Relaxed crystal structures

DyScCuAg3 (P4mm), relaxed in r2SCAN:
{"group": "P4mm", "cell": {"a": 3.553, "c": 8.975}, "sites": [["Dy", "1a", 0, 0, 0], ["Sc", "1b", 0.5, 0.5, 0.4828], ["Cu", "1b", 0.5, 0.5, 0.1683], ["Ag", "1a", 0, 0, 0.3213], ["Ag", "1a", 0, 0, 0.6499], ["Ag", "1b", 0.5, 0.5, 0.8132]]}

DyMgCu (P-62m), relaxed in r2SCAN:
{"group": "P-62m", "cell": {"a": 7.43, "c": 3.954}, "sites": [["Dy", "3g", 0.5839, 0, 0.5], ["Mg", "3f", 0.2415, 0, 0], ["Cu", "2c", "1/3", "2/3", 0], ["Cu", "1b", 0, 0, 0.5]]}

Li3DyCuAg3 (P4mm), relaxed in r2SCAN:
{"group": "P4mm", "cell": {"a": 3.307, "c": 12.437}, "sites": [["Dy", "1a", 0, 0, 0], ["Cu", "1b", 0.5, 0.5, 0.1423], ["Li", "1a", 0, 0, 0.2482], ["Ag", "1b", 0.5, 0.5, 0.3615], ["Li", "1a", 0, 0, 0.4809], ["Ag", "1b", 0.5, 0.5, 0.5986], ["Li", "1a", 0, 0, 0.7175], ["Ag", "1b", 0.5, 0.5, 0.8332]]}

DyMg4CuAg4 (P4mm), relaxed in r2SCAN:
{"group": "P4mm", "cell": {"a": 3.323, "c": 16.761}, "sites": [["Dy", "1a", 0, 0, 0], ["Cu", "1b", 0.5, 0.5, 0.1065], ["Mg", "1a", 0, 0, 0.1956], ["Ag", "1b", 0.5, 0.5, 0.2947], ["Mg", "1a", 0, 0, 0.3919], ["Ag", "1b", 0.5, 0.5, 0.4889], ["Mg", "1a", 0, 0, 0.5859], ["Ag", "1b", 0.5, 0.5, 0.6828], ["Mg", "1a", 0, 0, 0.7821], ["Ag", "1b", 0.5, 0.5, 0.8778]]}

DyMg5CuAg3 (P4mm), relaxed in r2SCAN:
{"group": "P4mm", "cell": {"a": 3.336, "c": 17.372}, "sites": [["Dy", "1a", 0, 0, 0], ["Cu", "1b", 0.5, 0.5, 0.1033], ["Mg", "1a", 0, 0, 0.1871], ["Ag", "1b", 0.5, 0.5, 0.283], ["Mg", "1a", 0, 0, 0.3729], ["Mg", "1b", 0.5, 0.5, 0.4883], ["Mg", "1a", 0, 0, 0.6034], ["Ag", "1b", 0.5, 0.5, 0.693], ["Mg", "1a", 0, 0, 0.7891], ["Ag", "1b", 0.5, 0.5, 0.8809]]}

DyMg5CuAg3 (R3m), relaxed in r2SCAN:
{"group": "R3m", "cell": {"a": 4.796, "c": 29.152}, "sites": [["Dy", "3a", 0, 0, 0], ["Ag", "3a", 0, 0, 0.1075], ["Mg", "3a", 0, 0, 0.2055], ["Ag", "3a", 0, 0, 0.2991], ["Mg", "3a", 0, 0, 0.3947], ["Mg", "3a", 0, 0, 0.4961], ["Mg", "3a", 0, 0, 0.5984], ["Cu", "3a", 0, 0, 0.6904], ["Mg", "3a", 0, 0, 0.7826], ["Ag", "3a", 0, 0, 0.8873]]}

DyMg5CuAg3 (R3m), relaxed in r2SCAN:
{"group": "R3m", "cell": {"a": 4.744, "c": 29.75}, "sites": [["Dy", "3a", 0, 0, 0], ["Ag", "3a", 0, 0, 0.0983], ["Mg", "3a", 0, 0, 0.1903], ["Ag", "3a", 0, 0, 0.285], ["Mg", "3a", 0, 0, 0.3973], ["Ag", "3a", 0, 0, 0.499], ["Mg", "3a", 0, 0, 0.6006], ["Cu", "3a", 0, 0, 0.7006], ["Mg", "3a", 0, 0, 0.79], ["Mg", "3a", 0, 0, 0.8918]]}
